Relaxed point defects in AuNa3Al4Si8O24 (P2)

Each is one defect in a periodic cell, named by the atoms that it adds and removes. Nearby atoms may have rearranged, and its site needn't be the most stable one. Unless it was free, the lattice is the bulk crystal's, which may come from another functional.

O in place of one Au atom (Al8AuNa6O49Si16, charge -1), loosely relaxed in r2SCAN:
80
Lattice="9.4653 0 -0.0208 1.5805 8.6225 -5.0097 -1.5805 8.6225 5.0097" pbc="T T T"
O 10.3 10.253 -4.049
O 7.377 8.694 -3.86
O 4.511 8.6 -3.747
O 2.01 8.024 -3.146
O 6.898 6.401 -2.754
Si 3.569 7.84 -2.644
Si 8.294 12.177 -2.59
Al 5.551 5.139 -2.509
Na 0.821 6.071 -2.477
Na 5.487 10.365 -2.513
Si 7.501 7.849 -2.444
Al 0.859 9.535 -2.352
O 4.151 6.375 -2.336
Si 2.789 12.139 -2.316
O 2.35 10.621 -2.205
O 8.823 10.731 -2.092
O 4.307 3.677 -1.899
O 9.051 7.999 -1.94
O 4.354 12.329 -1.854
O 6.562 8.627 -1.362
O 1.793 4.254 -1.307
O 1.861 13.013 -1.301
O 8.435 13.188 -1.302
O 8.469 4.34 -1.231
O 3.763 8.635 -1.214
O 5.97 4.953 -0.631
O 1.254 9.113 -0.571
O 5.971 13.634 -0.607
O 6.032 2.243 -0.334
O 1.328 6.476 -0.163
Si 2.813 9.453 -0.152
O 6.139 10.897 -0.234
O 1.401 15.221 -0.177
Si 2.751 0.819 -0.148
Si 6.57 0.781 -0.087
Si 7.539 5.057 -0.119
Si 7.52 13.802 -0.097
Al 0.039 16.421 -0.058
Al 4.712 3.503 -0.019
Na 4.668 6.857 -0.034
Al 0.006 7.748 0.024
Al 4.779 12.135 0.018
Na 4.694 15.519 -0.017
O 8.197 0.561 0.099
Si 1.9 5.011 0.132
Si 6.699 9.429 0.072
Au -0.005 11.241 0.066
Si 1.979 13.77 0.134
O 3.334 2.271 0.185
O 8.093 6.531 0.175
O 8.099 15.253 0.231
O 3.426 10.881 0.261
O 3.48 4.922 0.61
O 8.225 9.142 0.606
O 3.532 13.595 0.628
O 5.721 8.648 1.127
O 1.019 4.229 1.248
O 7.643 4.257 1.298
O 2.948 8.581 1.268
O 1.038 13.049 1.266
O 7.653 12.975 1.308
O 5.165 3.627 1.874
O 0.449 7.951 1.904
O 5.195 12.3 1.886
O 5.297 6.326 2.182
O 0.629 10.654 2.329
Si 2.016 7.836 2.377
Na 3.927 10.376 2.427
Si 6.76 12.121 2.396
Al 3.936 5.127 2.492
Na -0.785 6.02 2.488
Si 5.874 7.777 2.507
Al 8.656 9.418 2.485
O 7.291 10.634 2.55
Si 1.169 12.135 2.636
O 2.586 6.377 2.712
O 7.425 7.899 3.02
O 4.843 8.486 3.581
O 2.157 8.693 3.783
O -0.353 9.201 4.33

O in place of one Au atom (Al8AuNa6O49Si16, charge -3), loosely relaxed in r2SCAN:
80
Lattice="9.4653 0 -0.0208 1.5805 8.6225 -5.0097 -1.5805 8.6225 5.0097" pbc="T T T"
O 9.812 9.164 -4.351
O 7.302 8.736 -3.791
O 4.546 8.529 -3.676
O 2.047 7.909 -3.068
O 6.786 6.472 -2.78
Si 8.35 12.15 -2.667
Si 3.603 7.76 -2.581
O 2.228 10.625 -2.634
Al 5.602 5.105 -2.511
Na 10.135 6.039 -2.465
Al 0.815 9.422 -2.51
Na 5.551 10.322 -2.503
Si 7.428 7.888 -2.364
O 8.893 10.671 -2.43
Si 2.753 12.112 -2.446
O 4.148 6.283 -2.295
O 9.019 7.939 -1.956
O 4.315 3.595 -1.869
O 4.303 12.31 -1.916
O 8.408 4.811 -1.459
O 1.875 4.398 -1.339
O 1.839 12.921 -1.343
O 8.468 13.044 -1.284
O 8.971 2.568 -1.174
O 3.774 8.592 -1.175
O 6.523 8.621 -1.246
O 1.313 9.149 -0.676
O 5.973 4.955 -0.616
O 5.986 13.577 -0.602
O 6.021 10.887 -0.401
O 6.1 2.27 -0.209
Si 7.564 5.158 -0.152
O 1.379 6.571 -0.232
Si 2.783 0.789 -0.056
Si 2.823 9.395 -0.112
Si 7.545 13.69 -0.078
O 1.346 15.123 -0.15
Al 4.753 3.498 0.012
Na 4.89 6.894 -0.04
Al 0 7.782 0.038
Al 4.767 12.107 -0.005
Na 4.792 15.54 0.002
Si 6.714 0.834 0.134
Si 1.952 5.127 0.107
Au -0.017 11.099 0.128
Si 1.974 13.677 0.096
Al -0.005 16.407 0.09
Si 6.775 9.59 0.244
O 3.376 10.865 0.205
O 8.106 15.163 0.204
O 3.382 2.241 0.273
O 8.045 6.616 0.3
O 8.376 9.197 0.272
O 3.521 4.978 0.618
O 3.53 13.554 0.601
O 7.683 4.292 1.24
O 1.034 4.371 1.203
O 5.758 8.586 1.155
O 1.082 12.833 1.2
O 2.946 8.615 1.335
O 7.689 12.897 1.327
O 7.115 10.485 1.741
O 5.193 3.682 1.878
O 0.501 7.805 1.859
O 5.199 12.28 1.924
O 5.359 6.368 2.335
Si 1.994 7.805 2.408
Al 3.973 5.124 2.517
Na 8.622 6.102 2.514
Na 4.01 10.364 2.494
Si 6.803 12.039 2.525
Si 5.895 7.855 2.604
O 0.494 10.647 2.656
Si 1.166 12.098 2.688
O 2.667 6.389 2.762
Al 8.302 9.894 3.067
O 7.418 8.105 3.192
O 4.951 8.613 3.72
O 2.116 8.649 3.829
O -0.365 9.182 4.595

Na in place of one O atom (Al8Au2Na7O47Si16, charge +1), loosely relaxed in r2SCAN:
80
Lattice="9.4653 0 -0.0208 1.5805 8.6225 -5.0097 -1.5805 8.6225 5.0097" pbc="T T T"
O 9.878 9.286 -4.279
O 7.431 8.549 -3.823
O 4.558 8.534 -3.624
O 2.092 7.874 -3.089
Na 6.618 10.35 -2.893
O 6.926 6.293 -2.716
Si 3.632 7.677 -2.573
O 2.337 10.594 -2.574
Al 5.559 5.034 -2.507
Na 0.845 5.97 -2.473
Al 1.027 9.243 -2.472
Si 8.339 12.498 -2.546
Si 7.551 7.721 -2.4
Si 2.756 12.149 -2.368
O 4.198 6.237 -2.275
Na 4.585 10.201 -2.038
O 4.334 3.591 -1.854
O 9.101 7.922 -1.892
O 4.314 12.351 -1.871
O 6.587 8.58 -1.362
O 1.864 4.261 -1.292
O 8.508 4.457 -1.32
O 1.793 12.882 -1.303
O 8.514 13.57 -1.333
Au 8.98 10.82 -1.231
O 3.698 8.47 -1.119
O 6.003 4.919 -0.633
O 1.279 9.17 -0.564
O 5.976 13.644 -0.597
O 6.106 10.868 -0.332
Si 7.559 5.144 -0.169
O 1.369 6.538 -0.189
O 1.391 15.134 -0.15
Si 7.518 13.913 -0.09
Si 2.824 0.79 -0.027
O 6.108 2.257 0.016
Au 9.403 2.581 -0.016
Al 4.743 3.551 0.024
Na 4.823 6.837 0.032
Al 0.037 7.769 0.04
Si 2.818 9.347 -0.025
Al 4.772 12.152 0.001
Al 0.062 16.38 0.007
Si 6.762 0.801 0.14
Si 1.969 5.094 0.109
Si 6.73 9.435 0.057
Si 1.938 13.653 0.133
Na 4.647 15.474 0.063
O 8.066 6.625 0.152
O 3.466 10.795 0.152
O 3.428 2.226 0.386
O 8.031 15.363 0.352
O 3.517 4.982 0.622
O 8.298 9.272 0.557
O 3.51 13.505 0.625
O 1.03 4.356 1.238
O 5.798 8.705 1.166
O 1.03 12.899 1.237
O 7.706 12.931 1.203
O 7.731 4.369 1.268
O 2.969 8.571 1.394
O 5.212 3.883 1.908
O 0.455 7.972 1.927
O 5.22 12.247 1.866
O 5.216 6.503 2.296
Si 6.801 12.162 2.316
O 0.683 10.578 2.438
Al 3.922 5.208 2.53
Na -0.71 6.083 2.541
Si 1.997 7.828 2.475
Al -0.726 9.442 2.512
Na 3.968 10.367 2.512
Si 5.923 7.895 2.588
O 7.361 10.687 2.584
Si 1.19 12.068 2.625
O 2.51 6.35 2.772
O 7.481 7.984 3.113
O 5.063 8.743 3.688
O 2.189 8.657 3.884
O -0.3 9.172 4.455

Na in place of one O atom (Al8Au2Na7O47Si16, charge +3), loosely relaxed in r2SCAN:
80
Lattice="9.4653 0 -0.0208 1.5805 8.6225 -5.0097 -1.5805 8.6225 5.0097" pbc="T T T"
O 9.809 9.218 -4.297
O 7.364 8.597 -3.799
O 4.57 8.501 -3.735
O 2.101 7.847 -3.139
O 6.97 6.268 -2.676
O 2.154 10.622 -2.65
Si 3.662 7.716 -2.633
Al 5.539 5.035 -2.494
Na 0.808 5.992 -2.482
Al 1.032 9.165 -2.532
Si 7.509 7.737 -2.393
Na 7.515 10.55 -2.44
Si 2.661 12.13 -2.387
O 4.22 6.286 -2.271
Na 4.979 10.239 -2.328
O 4.284 3.614 -1.86
O 9.072 8.068 -1.93
O 4.217 12.267 -1.862
O 6.589 8.634 -1.363
O 1.807 4.297 -1.284
O 1.768 12.883 -1.269
O 8.448 4.268 -1.204
O 3.713 8.622 -1.247
O 8.412 12.984 -1.17
O 5.956 4.926 -0.6
O 1.257 9.274 -0.603
Au 9.484 11.134 -0.561
O 5.942 13.586 -0.61
Si 7.53 5.164 -0.203
O 1.362 6.608 -0.23
O 6.101 10.843 -0.246
O 1.467 15.171 -0.211
Si 2.832 0.803 -0.089
O 6.092 2.201 -0.095
Si 2.846 9.393 -0.089
Au 0.028 2.545 -0.012
Al 4.703 3.474 -0.01
O 8.093 6.635 0.02
Na 4.674 6.846 -0.036
Al 0.012 7.821 0.013
Si 7.461 13.752 0.01
Al 0.099 16.336 -0.026
Si 6.705 0.732 0.087
Si 1.911 5.144 0.102
Si 6.697 9.391 0.113
Al 4.723 12.097 0.053
Si 1.961 13.697 0.148
Na 4.634 15.505 0.063
O 3.395 10.849 0.204
O 8.116 15.191 0.215
O 3.36 2.257 0.337
O 8.261 9.216 0.589
O 3.518 13.521 0.632
O 3.447 5.007 0.655
O 5.779 8.519 1.158
O 0.993 12.997 1.246
O 0.976 4.47 1.292
O 3.007 8.526 1.28
O 7.64 12.879 1.348
O 7.605 4.559 1.359
O 5.091 3.829 1.905
O 0.501 8.01 1.884
O 5.155 12.22 1.912
Si 6.354 4.739 2.315
O 5.619 6.231 2.342
Si 2.043 7.873 2.419
O 0.589 10.659 2.354
Si 6.708 12.041 2.392
Al 3.669 5.024 2.542
Na -0.429 6.08 2.469
Al -0.729 9.436 2.493
Si 6.036 7.84 2.609
Na 3.896 10.33 2.554
O 7.223 10.538 2.566
Si 1.141 12.124 2.626
O 2.588 6.41 2.789
O 7.567 7.918 3.1
O 5.032 8.514 3.684
O 2.225 8.759 3.787
O -0.301 9.189 4.415

Na in place of one O atom (Al8Au2Na7O47Si16, charge -1), loosely relaxed in r2SCAN:
80
Lattice="9.4653 0 -0.0208 1.5805 8.6225 -5.0097 -1.5805 8.6225 5.0097" pbc="T T T"
O 9.888 9.22 -4.334
O 7.479 8.47 -3.694
O 4.557 8.511 -3.628
O 2.11 7.87 -3.072
O 6.836 6.296 -2.781
Na 6.822 10.381 -2.798
Si 3.647 7.649 -2.571
O 2.428 10.543 -2.602
Al 5.581 4.995 -2.53
Na 0.831 5.96 -2.474
Al 1.029 9.27 -2.475
Si 2.802 12.1 -2.395
O 4.177 6.188 -2.296
Si 7.609 7.584 -2.178
Na 4.694 10.15 -2.054
O 9.213 8.031 -1.951
O 4.315 3.535 -1.879
O 4.362 12.311 -1.884
O 8.586 4.624 -1.528
O 6.581 8.639 -1.354
Au 9.083 10.986 -1.385
O 1.856 4.244 -1.308
O 1.867 12.85 -1.298
O 8.538 13.526 -1.326
O 3.753 8.412 -1.098
O 6.03 4.809 -0.724
O 5.995 13.61 -0.599
O 7.971 6.764 -0.522
O 1.358 9.164 -0.539
O 6.138 10.864 -0.292
Si 7.607 5.143 -0.247
O 1.308 6.508 -0.183
O 5.875 2.028 -0.079
Si 7.55 13.833 -0.095
O 1.406 15.107 -0.114
Si 2.782 0.792 -0.011
Al 4.733 3.493 -0.005
Na 4.954 6.76 0.004
Al 0.065 7.854 -0.035
Si 2.882 9.312 -0.012
Al 4.815 12.128 0.007
Al 0.041 16.387 0.039
Si 1.953 5.071 0.091
Si 6.76 9.43 0.086
O 3.527 10.76 0.149
Si 1.96 13.622 0.143
Na 4.707 15.494 0.096
Si 6.711 0.666 0.183
O 3.338 2.245 0.401
O 8.067 15.269 0.396
O 3.512 4.988 0.588
O 8.288 9.202 0.634
O 3.53 13.463 0.618
Au 8.282 3.027 0.661
O 7.753 12.771 1.122
O 5.812 8.683 1.196
O 1.039 12.85 1.219
O 1.087 4.359 1.263
O 7.362 5.534 1.381
O 3 8.559 1.427
O 5.269 3.904 1.825
O 0.473 7.958 1.911
O 5.251 12.208 1.853
Si 6.876 4.156 2.204
O 5.12 6.494 2.304
Si 6.844 12.127 2.316
O 0.65 10.552 2.442
Al 3.914 5.175 2.514
Si 2.004 7.822 2.49
Si 5.923 7.826 2.599
Al -0.766 9.433 2.572
Na 4.046 10.326 2.569
Si 1.172 12.034 2.621
Na -0.482 6.125 2.68
O 7.338 10.66 2.696
O 2.488 6.332 2.799
O 7.475 7.926 3.14
O 5.042 8.592 3.732
O 2.161 8.656 3.898
O -0.33 9.17 4.475

Na in place of one O atom (Al8Au2Na7O47Si16, charge -3), loosely relaxed in r2SCAN:
80
Lattice="9.4653 0 -0.0208 1.5805 8.6225 -5.0097 -1.5805 8.6225 5.0097" pbc="T T T"
O 9.875 9.195 -4.276
O 4.517 8.546 -3.585
O 7.478 8.553 -3.629
O 2.089 7.889 -3.048
O 6.622 6.493 -2.712
Na 6.839 10.454 -2.689
Al 5.562 5.035 -2.534
Na 0.871 5.985 -2.537
Si 3.618 7.647 -2.548
O 2.415 10.522 -2.538
Al 0.977 9.29 -2.409
Si 2.805 12.07 -2.382
O 4.066 6.15 -2.324
Si 7.534 7.688 -2.073
O 4.291 3.522 -1.876
O 9.2 7.968 -1.93
Na 4.74 10.113 -1.925
O 4.365 12.298 -1.88
O 8.541 5.016 -1.766
O 8.543 13.44 -1.412
O 1.843 4.25 -1.332
Au 9.104 10.956 -1.264
O 1.893 12.884 -1.306
O 6.637 8.82 -1.231
O 3.775 8.362 -1.054
O 5.987 4.846 -0.738
O 6.029 13.615 -0.605
O 7.814 6.852 -0.476
O 1.409 9.041 -0.495
Si 7.607 5.197 -0.389
O 6.123 10.949 -0.291
O 5.75 2.012 -0.061
Au 8.291 2.933 -0.061
O 1.239 6.439 -0.138
Al 0.05 7.797 -0.054
Si 7.616 13.744 -0.116
O 1.395 15.114 -0.09
Si 2.75 0.801 0.017
Al 4.703 3.51 0.011
Na 5.085 6.814 0.003
Si 2.906 9.273 0.036
Al 4.847 12.165 0.046
Si 1.915 5.017 0.102
Si 1.968 13.632 0.143
Na 4.859 15.523 0.102
Al 0.012 16.403 0.066
Si 6.705 0.735 0.23
O 3.529 10.738 0.181
Si 6.866 9.63 0.328
O 8.103 15.22 0.329
O 3.256 2.276 0.385
O 3.481 4.987 0.589
O 3.536 13.492 0.612
O 8.382 9.007 0.668
O 1.046 4.266 1.245
O 5.781 8.677 1.2
O 1.06 12.818 1.199
O 7.765 12.767 1.163
O 7.54 5.367 1.28
O 3.02 8.561 1.5
O 5.29 3.924 1.788
O 5.246 12.284 1.881
O 0.512 7.888 2.006
O 7.252 10.483 1.998
Si 7.008 3.973 2.072
O 5.169 6.496 2.294
Al 3.981 5.154 2.522
Al -0.74 9.352 2.503
O 0.616 10.544 2.456
Si 6.863 12.085 2.496
Si 2.036 7.794 2.557
Si 5.906 7.858 2.613
Na 4.113 10.372 2.583
Si 1.158 12.021 2.614
Na -0.59 6.125 2.739
O 2.564 6.32 2.846
O 7.462 7.942 3.152
O 5.038 8.596 3.785
O 2.155 8.636 3.965
O -0.351 9.161 4.467

Na in place of one O atom (Al8Au2Na7O47Si16, charge +2, atomic moments summing to 0.7 μB), loosely relaxed in r2SCAN:
80
Lattice="9.4653 0 -0.0208 1.5805 8.6225 -5.0097 -1.5805 8.6225 5.0097" pbc="T T T"
O 9.857 9.233 -4.325
O 7.421 8.511 -3.845
O 4.586 8.47 -3.709
O 2.109 7.867 -3.12
O 6.929 6.27 -2.652
Na 7.133 10.491 -2.734
Si 3.657 7.692 -2.613
O 2.371 10.507 -2.587
Al 5.523 5.021 -2.491
Na 0.898 5.979 -2.478
Al 1.009 9.208 -2.458
Si 7.554 7.717 -2.389
O 4.186 6.241 -2.281
Si 2.694 12.056 -2.338
Na 4.812 10.197 -2.223
O 9.122 7.958 -1.95
O 4.291 3.601 -1.838
O 4.246 12.286 -1.824
O 6.634 8.683 -1.414
O 1.788 4.184 -1.253
O 8.477 4.373 -1.221
O 3.781 8.523 -1.189
Au 9.244 11.035 -1.179
O 1.767 12.794 -1.237
O 8.466 13.288 -1.192
O 5.947 4.923 -0.611
O 1.348 9.097 -0.575
O 5.947 13.655 -0.605
O 6.127 10.891 -0.272
Si 7.511 5.253 -0.242
O 1.272 6.486 -0.182
O 1.434 15.12 -0.203
Si 2.836 0.795 -0.056
O 6.071 2.183 -0.052
Si 2.88 9.32 -0.062
Al 4.699 3.495 0.004
O 8.006 6.745 -0.026
Na 4.689 6.827 0.003
Al 0.038 7.832 0.005
Si 7.466 13.869 0.005
Al 0.114 16.372 -0.007
Si 6.731 0.719 0.078
Au 9.105 2.582 0.128
Si 1.87 5.048 0.121
Si 6.774 9.45 0.053
Al 4.742 12.089 0.065
Na 4.564 15.485 0.105
O 3.455 10.779 0.206
Si 1.924 13.641 0.164
O 8.075 15.315 0.284
O 3.41 2.228 0.41
O 8.314 9.269 0.583
O 3.494 13.472 0.648
O 3.416 4.982 0.661
O 5.831 8.618 1.118
O 0.967 4.334 1.306
O 7.609 4.693 1.327
O 3.058 8.476 1.331
O 0.973 12.976 1.287
O 7.643 12.952 1.318
O 5.109 3.923 1.908
O 0.509 7.993 1.898
O 5.185 12.221 1.925
Si 6.366 4.842 2.304
O 5.579 6.327 2.26
Si 2.043 7.863 2.448
O 0.696 10.588 2.38
Si 6.758 12.104 2.384
Na -0.384 6.048 2.51
Al -0.689 9.457 2.5
Al 3.674 5.045 2.562
Si 6.059 7.906 2.553
Na 3.892 10.336 2.551
O 7.335 10.634 2.596
Si 1.15 12.079 2.635
O 2.536 6.38 2.813
O 7.578 7.947 3.089
O 5.067 8.591 3.634
O 2.238 8.735 3.826
O -0.283 9.196 4.435

Na in place of one O atom (Al8Au2Na7O47Si16, charge -2, atomic moments summing to 0.6 μB), loosely relaxed in r2SCAN:
80
Lattice="9.4653 0 -0.0208 1.5805 8.6225 -5.0097 -1.5805 8.6225 5.0097" pbc="T T T"
O 9.87 9.191 -4.268
O 4.525 8.537 -3.587
O 7.472 8.513 -3.625
O 2.098 7.885 -3.051
O 6.644 6.446 -2.688
Na 6.804 10.417 -2.716
O 2.401 10.535 -2.562
Al 5.549 5.017 -2.516
Na 0.912 5.988 -2.529
Si 3.626 7.646 -2.541
Al 1.002 9.268 -2.429
Si 2.796 12.084 -2.384
O 4.079 6.153 -2.301
Si 7.546 7.649 -2.074
O 4.302 3.524 -1.867
O 9.194 7.982 -1.908
Na 4.713 10.127 -1.937
O 4.356 12.311 -1.88
O 8.581 4.974 -1.804
O 8.521 13.515 -1.389
O 1.844 4.243 -1.318
Au 9.12 10.967 -1.318
O 1.873 12.873 -1.299
O 6.624 8.766 -1.233
O 3.762 8.375 -1.055
O 6.027 4.803 -0.724
O 6.001 13.646 -0.607
O 1.386 9.091 -0.507
Si 7.66 5.104 -0.395
O 7.866 6.78 -0.435
O 6.135 10.943 -0.29
Au 8.446 2.851 -0.142
O 1.269 6.464 -0.149
Si 7.575 13.81 -0.114
O 1.388 15.113 -0.099
Si 2.751 0.803 0.019
O 5.809 2.03 -0.005
Al 4.709 3.503 0.019
Na 5.101 6.806 -0.02
Al 0.051 7.802 -0.031
Si 2.893 9.293 0.027
Al 4.825 12.167 0.024
Si 1.923 5.032 0.105
Si 1.957 13.631 0.146
Na 4.77 15.521 0.131
Al 0.022 16.401 0.059
Si 6.7 0.703 0.243
O 3.531 10.751 0.164
Si 6.832 9.589 0.276
O 3.281 2.269 0.398
O 8.083 15.258 0.359
O 3.489 4.989 0.592
O 8.362 9.071 0.649
O 3.525 13.491 0.62
O 7.764 12.765 1.097
O 5.778 8.714 1.221
O 1.05 12.83 1.213
O 1.041 4.297 1.253
O 7.608 5.195 1.285
O 3.005 8.583 1.489
O 5.254 3.926 1.82
O 5.242 12.275 1.864
O 0.493 7.91 1.977
O 7.282 10.542 2.13
Si 6.901 4.008 2.194
O 5.183 6.497 2.269
Si 6.854 12.138 2.378
Al 3.947 5.186 2.514
Si 2.021 7.815 2.541
Al -0.736 9.376 2.512
O 0.632 10.546 2.459
Si 5.902 7.865 2.619
Na 4.101 10.366 2.592
Si 1.164 12.025 2.624
Na -0.576 6.124 2.713
O 2.542 6.339 2.83
O 7.461 7.945 3.144
O 5.025 8.59 3.79
O 2.145 8.647 3.954
O -0.354 9.172 4.472

Na in place of one Al atom (Al7Au2Na7O48Si16, charge -2), loosely relaxed in r2SCAN:
80
Lattice="9.4653 0 -0.0208 1.5805 8.6225 -5.0097 -1.5805 8.6225 5.0097" pbc="T T T"
O 7.384 8.52 -3.835
O 4.563 8.595 -3.725
O 2.119 7.772 -3.269
O 8.434 10.542 -2.954
Si 8.163 12.09 -2.764
O 6.852 6.333 -2.699
Si 3.599 7.774 -2.66
Al 5.525 5.11 -2.515
Na 10.252 6.107 -2.525
Na 0.795 9.345 -2.506
Na 5.505 10.386 -2.509
Si 7.448 7.778 -2.368
O 4.198 6.332 -2.327
Si 2.884 12.093 -2.272
O 2.622 10.543 -2.097
O 4.271 3.676 -1.932
O 8.928 7.779 -1.758
O 4.414 12.416 -1.843
O 1.794 4.326 -1.358
O 1.887 12.99 -1.358
O 6.482 8.594 -1.301
O 8.427 4.462 -1.213
O 3.659 8.517 -1.191
O 8.397 12.733 -1.225
O 5.914 4.971 -0.613
O 6.012 13.632 -0.593
Au 9.557 11.082 -0.426
O 5.982 2.276 -0.313
O 1.154 9.264 -0.33
O 1.48 15.221 -0.339
Si 2.777 9.533 -0.23
O 6.148 10.911 -0.24
Si 2.812 0.809 -0.13
Al 4.667 3.527 -0.056
Si 7.46 5.161 -0.096
O 1.241 6.486 -0.096
Si 7.565 13.679 -0.114
Al 0.067 16.416 -0.059
Na 4.697 6.93 0.026
Al 9.399 7.795 0.039
Al 4.799 12.151 0.036
Na 4.778 15.554 -0.045
Si 1.904 5.061 0.092
Si 6.654 9.431 0.114
Si 2.008 13.784 0.074
O 8.229 15.103 0.072
Si 6.693 0.919 0.225
O 3.317 2.289 0.221
O 8.317 0.64 0.311
O 7.989 6.599 0.317
O 3.485 10.897 0.289
Au -0.087 2.463 0.399
O 3.457 5.011 0.572
O 3.553 13.593 0.593
O 8.175 9.198 0.655
O 1.068 4.12 1.202
O 2.953 8.606 1.235
O 5.688 8.736 1.23
O 1.042 13.083 1.191
O 7.579 4.371 1.338
O 7.675 12.945 1.336
O 5.051 3.79 1.823
O 0.435 7.988 1.934
O 5.196 12.298 1.912
O 5.312 6.419 2.292
Si 2.021 7.891 2.348
O 0.578 10.7 2.313
Si 6.749 12.165 2.439
Al 3.944 5.213 2.495
Na -0.79 6.085 2.505
Al -0.79 9.457 2.506
Na 3.947 10.313 2.497
Si 1.137 12.165 2.549
Si 5.862 7.893 2.65
O 2.575 6.418 2.699
O 7.306 10.7 2.677
O 7.451 7.988 3.056
O 4.932 8.606 3.764
O 2.197 8.735 3.764
O -0.289 9.198 4.337

Na in place of one Al atom (Al7Au2Na7O48Si16, charge -1, atomic moments summing to 1 μB), loosely relaxed in r2SCAN:
80
Lattice="9.4653 0 -0.0208 1.5805 8.6225 -5.0097 -1.5805 8.6225 5.0097" pbc="T T T"
O 7.405 8.586 -3.822
O 4.567 8.584 -3.711
O 2.12 7.77 -3.274
O 6.856 6.337 -2.739
O 2.5 10.682 -2.739
Si 3.588 7.788 -2.646
Si 8.168 12.159 -2.634
Al 5.523 5.114 -2.513
Na 0.793 6.117 -2.51
Na 10.247 9.339 -2.519
Na 5.561 10.377 -2.524
Si 7.461 7.779 -2.382
O 8.485 10.64 -2.385
Si 2.871 12.184 -2.407
O 4.2 6.351 -2.285
O 4.286 3.662 -1.918
O 4.389 12.367 -1.873
O 8.928 7.764 -1.756
O 1.809 4.347 -1.355
O 6.481 8.569 -1.311
O 1.877 12.904 -1.348
O 8.434 4.387 -1.186
O 3.637 8.613 -1.216
O 8.429 12.979 -1.206
O 5.941 4.948 -0.617
O 5.972 13.63 -0.593
O 1.202 9.259 -0.327
Au 0.1 11.125 -0.294
O 1.425 15.168 -0.348
O 6.038 2.237 -0.22
O 1.362 6.605 -0.186
O 6.136 10.906 -0.229
Si 2.8 0.809 -0.101
Si 7.479 5.119 -0.072
Si 2.795 9.401 -0.059
Si 7.513 13.764 -0.081
Al 4.696 3.516 -0.028
Na 4.756 6.914 -0.038
Al 9.425 7.787 0.022
Al 4.769 12.129 0.008
Na 4.721 15.524 0.017
Al 0.047 16.405 -0.043
Si 6.668 0.785 0.054
Si 1.957 5.159 0.055
Si 6.671 9.429 0.082
Si 1.987 13.74 0.062
O 3.33 2.288 0.208
O 3.421 10.858 0.2
O 8.116 15.211 0.154
O 8.267 0.642 0.312
Au 9.372 2.501 0.266
O 8.052 6.544 0.329
O 3.494 5.019 0.569
O 8.191 9.196 0.641
O 3.527 13.565 0.6
O 1.029 4.391 1.182
O 5.705 8.71 1.188
O 1.031 13.03 1.185
O 7.591 4.282 1.335
O 3.003 8.549 1.339
O 7.652 12.967 1.34
O 5.071 3.768 1.844
O 0.447 7.969 1.939
O 5.181 12.272 1.903
O 5.321 6.38 2.251
O 0.583 10.689 2.32
Si 2.006 7.835 2.421
Si 6.738 12.155 2.419
Al 3.946 5.189 2.494
Na 8.67 6.038 2.489
Al -0.784 9.43 2.507
Na 3.937 10.357 2.502
Si 5.882 7.844 2.577
Si 1.147 12.157 2.575
O 2.562 6.369 2.744
O 7.318 10.695 2.703
O 7.443 7.973 3.054
O 4.89 8.559 3.658
O 2.185 8.7 3.809
O -0.303 9.194 4.355

Al in place of one O atom (Al9Au2Na6O47Si16, charge +1), loosely relaxed in r2SCAN:
80
Lattice="9.4653 0 -0.0208 1.5805 8.6225 -5.0097 -1.5805 8.6225 5.0097" pbc="T T T"
O 9.862 9.359 -4.268
O 4.604 8.511 -3.746
O 7.404 8.998 -3.666
O 2.128 7.94 -3.116
Si 8.039 12.254 -2.662
Al 5.429 5.059 -2.562
Na 0.867 6.074 -2.556
O 6.788 6.409 -2.625
Si 3.696 7.758 -2.626
O 2.536 10.543 -2.606
Al 1.169 9.335 -2.417
Na 5.171 10.343 -2.413
Si 2.82 12.111 -2.399
O 4.082 6.256 -2.343
Al 7.882 9.925 -2.211
O 4.213 3.613 -1.958
O 4.34 12.366 -1.877
O 9.064 7.962 -1.788
Si 7.524 7.379 -1.61
O 1.722 4.264 -1.401
O 1.842 12.889 -1.352
O 8.345 13.294 -1.376
O 8.386 4.226 -1.284
O 3.993 8.57 -1.213
O 6.793 8.832 -1.189
Au 9.579 11.073 -1.002
O 5.826 4.902 -0.713
O 1.598 8.929 -0.609
O 5.918 13.711 -0.578
O 6.124 2.418 -0.28
Si 7.355 4.926 -0.209
O 1.074 6.421 -0.195
O 7.735 6.538 -0.17
O 6.217 11.014 -0.247
O 1.339 15.151 -0.237
Si 2.844 0.809 -0.089
Au 9.389 2.497 -0.12
Si 3.076 9.319 -0.065
Si 7.483 13.891 -0.139
Al 4.6 3.572 -0.047
Si 1.834 5.052 0.035
Al 4.76 12.21 -0.038
Al 0.042 16.4 -0.004
Si 6.708 0.978 0.134
Na 4.782 6.829 0.074
Al 0.243 7.949 0.079
Si 1.927 13.703 0.075
O 3.536 10.817 0.189
O 8.06 15.337 0.246
Na 4.856 15.686 0.205
O 3.323 2.287 0.26
O 3.375 5.079 0.487
Si 6.833 9.706 0.486
O 3.476 13.578 0.586
O 8.348 9.062 0.716
O 0.96 12.898 1.112
O 0.988 4.257 1.192
O 5.755 8.723 1.215
O 7.556 4.355 1.279
O 7.645 13.048 1.264
O 3.102 8.509 1.365
O 4.987 4.006 1.744
O 5.133 12.33 1.829
O 0.554 7.941 1.942
O 7.202 10.605 2.142
Si 6.701 12.16 2.22
O 5.209 6.514 2.328
O 0.575 10.598 2.367
Al 3.884 5.242 2.521
Na 8.664 6.005 2.485
Si 2.1 7.832 2.47
Al -0.672 9.329 2.527
Na 3.912 10.404 2.539
Si 1.087 12.089 2.529
Si 5.877 7.913 2.643
O 2.516 6.349 2.808
O 7.46 8.008 3.116
O 2.246 8.738 3.821
O 5.03 8.716 3.778
O -0.291 9.169 4.407
